Relaxed structures from a DFT study of these cases:
- a 2-atom Ni cluster on bare monoclinic HfO2(-111)
- a single Ni adatom on bare monoclinic HfO2(-111)
- a 3-atom Ni cluster on bare monoclinic HfO2(-111)
- a 4-atom Ni cluster on bare monoclinic HfO2(-111)
- a 5-atom Ni cluster on bare monoclinic HfO2(-111)
- a 6-atom Ni cluster on bare monoclinic HfO2(-111)

They can include metastable forms and reference structures, such as a clean host or a free molecule. Learned potentials proposed many of the starting structures, and made any amorphous part.

A slab (Hf36Ni6O72, net moment 6 μB), relaxed in rev-vdW-DF2 with the first 36 atoms held:
114
Lattice="11.8704 0 0 -4.9449 11.0328 0 0 0 27.3" pbc="T T F"
O 7.924 3.174 2
O 2.319 6.852 2
O -3.286 10.529 2
O 10.59 0.416 2.448
O 4.985 4.093 2.448
O -0.62 7.771 2.448
O 4.385 0.5 2.553
O -1.22 4.177 2.553
O 5.045 7.855 2.553
O 8.164 0.628 2.949
Hf 9.442 2.306 2.904
O 2.559 4.306 2.949
Hf 3.837 5.984 2.904
O -3.046 7.983 2.949
Hf -1.768 9.662 2.904
O 1.771 1.988 3.136
O 8.036 5.665 3.136
O 2.431 9.343 3.136
Hf 3.79 2.556 3.16
Hf -1.815 6.234 3.16
Hf 4.451 9.911 3.16
Hf 6.25 0.095 3.445
Hf 0.579 0.316 3.425
Hf 0.645 3.772 3.445
Hf 6.844 3.994 3.425
Hf 6.91 7.45 3.445
Hf 1.239 7.671 3.425
O 5.826 2.098 3.943
O 0.221 5.776 3.943
O 6.486 9.454 3.943
O -0.571 2.208 4.154
O 5.695 5.886 4.154
O 0.09 9.564 4.154
O 8.513 3.06 4.492
O 2.908 6.738 4.492
O -2.697 10.416 4.492
O 3.728 2.88 5.147
O 4.393 10.247 5.136
O -1.88 6.576 5.152
O 6.632 0.184 5.505
O 1.033 3.862 5.511
O 7.304 7.523 5.521
O 0.224 0.263 5.749
O 6.492 3.937 5.744
O 0.884 7.611 5.756
Hf 5.476 2.014 6.049
Hf -0.14 5.71 6.051
Hf 6.163 9.375 6.068
O -1.402 4.101 6.204
O 4.211 0.427 6.269
Hf -0.291 2.241 6.287
Hf 5.983 5.917 6.298
O 4.885 7.773 6.251
Hf 0.387 9.598 6.313
Hf 8.53 3.523 6.498
Hf 2.926 7.203 6.509
Hf -2.694 10.849 6.533
O 9.638 1.674 6.596
O 4.026 5.341 6.561
O -1.554 9.025 6.594
Hf 8.369 0.061 6.757
Hf 2.767 3.761 6.756
Hf -2.84 7.463 6.818
O 1.761 1.83 7.067
O 8.018 5.502 7.096
O 2.448 9.177 7.05
O 7.209 1.909 7.313
O 1.606 5.59 7.326
O -3.979 9.28 7.315
O 5.138 10.246 7.641
O 4.535 2.91 7.684
O -1.098 6.528 7.697
O -0.244 2.748 8.314
O 0.465 10.037 8.326
O 5.936 6.241 8.357
O 8.814 3.55 8.635
O 3.219 7.239 8.656
O -2.413 10.981 8.702
O 2.436 3.664 8.866
O -3.225 7.325 8.89
O 3.074 11.008 8.884
Hf 1.465 1.775 9.294
Hf 7.712 5.42 9.324
Hf 7.595 1.991 9.371
Hf 1.999 5.659 9.389
Hf 2.041 9.09 9.397
O 0.106 0.151 9.505
O 6.251 8.778 9.603
Hf -3.641 9.35 9.606
Hf 5.048 10.528 9.64
Hf 4.488 3.26 9.666
Hf -1.139 6.815 9.704
O 5.679 1.477 9.844
O 6.509 3.796 9.793
O 0.904 7.408 9.773
Hf -1.228 3.421 9.909
O 0.117 5.057 9.931
Hf 5.035 7.146 9.904
O -1.463 8.871 9.851
Hf -0.581 10.886 9.899
O 9.44 1.598 10.287
O 3.866 5.272 10.308
O 3.259 1.777 10.447
O 9.512 5.243 10.378
O 3.895 8.981 10.419
O 0.272 2.458 10.87
O 6.673 6.369 10.877
O 1.064 9.973 10.909
Ni 0.364 0.587 11.46
Ni -2.063 8.853 11.703
Ni 7.905 7.533 11.757
Ni 2.661 0.197 11.912
Ni -0.218 10.057 12.321
Ni -4.006 9.676 12.521

A slab (Hf36Ni6O72, net moment 2 μB), relaxed in PBEsol with the first 36 atoms held:
114
Lattice="11.8704 0 0 -4.9449 11.0328 0 0 0 27.3" pbc="T T F"
O 7.924 3.174 2
O 2.319 6.852 2
O -3.286 10.529 2
O 10.59 0.416 2.448
O 4.985 4.093 2.448
O -0.62 7.771 2.448
O 4.385 0.5 2.553
O -1.22 4.177 2.553
O 5.045 7.855 2.553
O 8.164 0.628 2.949
Hf 9.442 2.306 2.904
O 2.559 4.306 2.949
Hf 3.837 5.984 2.904
O -3.046 7.983 2.949
Hf -1.768 9.662 2.904
O 1.771 1.988 3.136
O 8.036 5.665 3.136
O 2.431 9.343 3.136
Hf 3.79 2.556 3.16
Hf -1.815 6.234 3.16
Hf 4.451 9.911 3.16
Hf 6.25 0.095 3.445
Hf 0.579 0.316 3.425
Hf 0.645 3.772 3.445
Hf 6.844 3.994 3.425
Hf 6.91 7.45 3.445
Hf 1.239 7.671 3.425
O 5.826 2.098 3.943
O 0.221 5.776 3.943
O 6.486 9.454 3.943
O -0.571 2.208 4.154
O 5.695 5.886 4.154
O 0.09 9.564 4.154
O 8.513 3.06 4.492
O 2.908 6.738 4.492
O -2.697 10.416 4.492
O 3.74 2.895 5.13
O -1.869 6.595 5.112
O 4.399 10.26 5.136
O 6.64 0.184 5.498
O 1.03 3.84 5.493
O 7.292 7.545 5.495
O 0.234 0.277 5.726
O 6.496 3.935 5.736
O 0.884 7.632 5.718
Hf 5.488 2.018 6.02
Hf -0.117 5.706 6.035
Hf 6.134 9.374 6.027
O 4.204 0.429 6.165
O -1.392 4.095 6.17
O 4.874 7.787 6.189
Hf -0.287 2.255 6.274
Hf 5.986 5.927 6.285
Hf 0.377 9.597 6.281
Hf 8.54 3.537 6.49
Hf 2.918 7.21 6.5
Hf -2.677 10.904 6.477
O 9.649 1.67 6.592
O 4.058 5.352 6.577
O -1.562 9.047 6.629
Hf 2.773 3.791 6.742
Hf -2.835 7.434 6.73
Hf 8.375 0.078 6.752
O 8.031 5.512 7.033
O 2.425 9.203 7.043
O 1.747 1.852 7.07
O 1.641 5.596 7.209
O 7.229 1.908 7.291
O -3.996 9.302 7.268
O 4.521 2.851 7.636
O -1.189 6.491 7.587
O 5.176 10.236 7.662
O -0.255 2.758 8.316
O 6.03 6.397 8.292
O 0.451 10.224 8.272
O 8.863 3.559 8.613
O 3.315 7.288 8.614
O -2.404 10.977 8.61
O 2.46 3.725 8.826
O -3.188 7.401 8.832
O 3.104 11.018 8.867
O 0.786 7.554 8.98
Hf 1.452 1.818 9.283
Hf 7.631 1.997 9.332
Hf 7.694 5.46 9.316
Hf 2.062 9.092 9.287
Hf -3.629 9.4 9.304
Hf 2.057 5.776 9.367
O 0.206 0.192 9.637
Hf 4.519 3.178 9.595
O 6.531 3.761 9.606
Hf -1.154 6.997 9.572
Hf 5.128 10.604 9.631
O 0.055 5.225 9.684
Hf -0.584 10.858 9.821
O 5.745 1.437 9.932
Hf -1.234 3.528 9.864
Hf 5.141 7.16 9.946
O 6.35 8.889 9.885
O 4.146 5.166 10.14
O 9.514 1.634 10.233
O -1.779 9.043 10.185
O 3.275 1.667 10.301
O -2.32 5.362 10.27
O 3.9 9.099 10.454
O 0.423 2.714 10.845
O 6.697 6.302 10.778
O 0.817 9.809 10.829
Ni 0.581 5.927 11.395
Ni 3.034 7.782 11.546
Ni 3.102 5.47 11.648
Ni 0.782 8.192 11.728
Ni 1.379 3.918 11.876
Ni 1.807 6.623 13.117

A slab (Hf36Ni6O72, net moment 2 μB), relaxed in rev-vdW-DF2 with the first 36 atoms held:
114
Lattice="11.8704 0 0 -4.9449 11.0328 0 0 0 27.3" pbc="T T F"
O 7.924 3.174 2
O 2.319 6.852 2
O -3.286 10.529 2
O 10.59 0.416 2.448
O 4.985 4.093 2.448
O -0.62 7.771 2.448
O 4.385 0.5 2.553
O -1.22 4.177 2.553
O 5.045 7.855 2.553
O 8.164 0.628 2.949
Hf 9.442 2.306 2.904
O 2.559 4.306 2.949
Hf 3.837 5.984 2.904
O -3.046 7.983 2.949
Hf -1.768 9.662 2.904
O 1.771 1.988 3.136
O 8.036 5.665 3.136
O 2.431 9.343 3.136
Hf 3.79 2.556 3.16
Hf -1.815 6.234 3.16
Hf 4.451 9.911 3.16
Hf 6.25 0.095 3.445
Hf 0.579 0.316 3.425
Hf 0.645 3.772 3.445
Hf 6.844 3.994 3.425
Hf 6.91 7.45 3.445
Hf 1.239 7.671 3.425
O 5.826 2.098 3.943
O 0.221 5.776 3.943
O 6.486 9.454 3.943
O -0.571 2.208 4.154
O 5.695 5.886 4.154
O 0.09 9.564 4.154
O 8.513 3.06 4.492
O 2.908 6.738 4.492
O -2.697 10.416 4.492
O 3.737 2.902 5.146
O -1.87 6.601 5.127
O 4.395 10.261 5.15
O 6.646 0.186 5.512
O 1.037 3.842 5.508
O 7.297 7.548 5.51
O 0.231 0.275 5.746
O 0.882 7.631 5.742
O 6.492 3.935 5.758
Hf 5.489 2.023 6.041
Hf 6.136 9.378 6.048
Hf -0.116 5.709 6.058
O 4.202 0.429 6.177
O -1.394 4.095 6.184
O 4.871 7.788 6.208
Hf -0.287 2.255 6.296
Hf 5.987 5.93 6.313
Hf 0.377 9.601 6.307
Hf 8.538 3.533 6.512
Hf 2.917 7.205 6.522
Hf -2.678 10.899 6.497
O 9.649 1.666 6.614
O 4.057 5.348 6.607
O -1.561 9.042 6.654
Hf 8.373 0.073 6.779
Hf 2.769 3.782 6.774
Hf -2.835 7.425 6.758
O 1.749 1.849 7.099
O 8.031 5.511 7.061
O 2.423 9.201 7.077
O 7.222 1.905 7.329
O 1.634 5.593 7.254
O -4.002 9.297 7.307
O -1.186 6.476 7.632
O 4.52 2.837 7.68
O 5.181 10.23 7.704
O 6.027 6.398 8.334
O 0.444 10.229 8.314
O -0.26 2.753 8.354
O 8.87 3.557 8.646
O -2.397 10.975 8.644
O 3.318 7.29 8.658
O 2.453 3.721 8.876
O -3.187 7.396 8.877
O 3.104 11.016 8.907
O 0.784 7.554 9.044
Hf 1.452 1.814 9.33
Hf 2.065 9.095 9.34
Hf 7.63 1.994 9.385
Hf 7.692 5.464 9.37
Hf 2.062 5.771 9.422
Hf -3.63 9.396 9.356
Hf -1.152 6.991 9.633
O 0.205 0.192 9.685
Hf 4.516 3.177 9.652
O 6.528 3.764 9.654
Hf 5.125 10.607 9.686
O 0.061 5.217 9.754
Hf -1.235 3.525 9.923
O 6.347 8.884 9.944
Hf -0.584 10.856 9.886
O 5.75 1.433 10.002
Hf 5.131 7.161 10.008
O 4.135 5.164 10.19
O 9.505 1.631 10.305
O -2.325 5.355 10.346
O -1.783 9.04 10.258
O 3.268 1.661 10.374
O 3.89 9.102 10.522
O 6.696 6.298 10.845
O 0.422 2.706 10.905
O 0.833 9.805 10.891
Ni 0.586 5.932 11.491
Ni 3.101 5.446 11.74
Ni 3.04 7.774 11.652
Ni 0.775 8.207 11.867
Ni 1.351 3.89 12.014
Ni 1.816 6.592 13.257
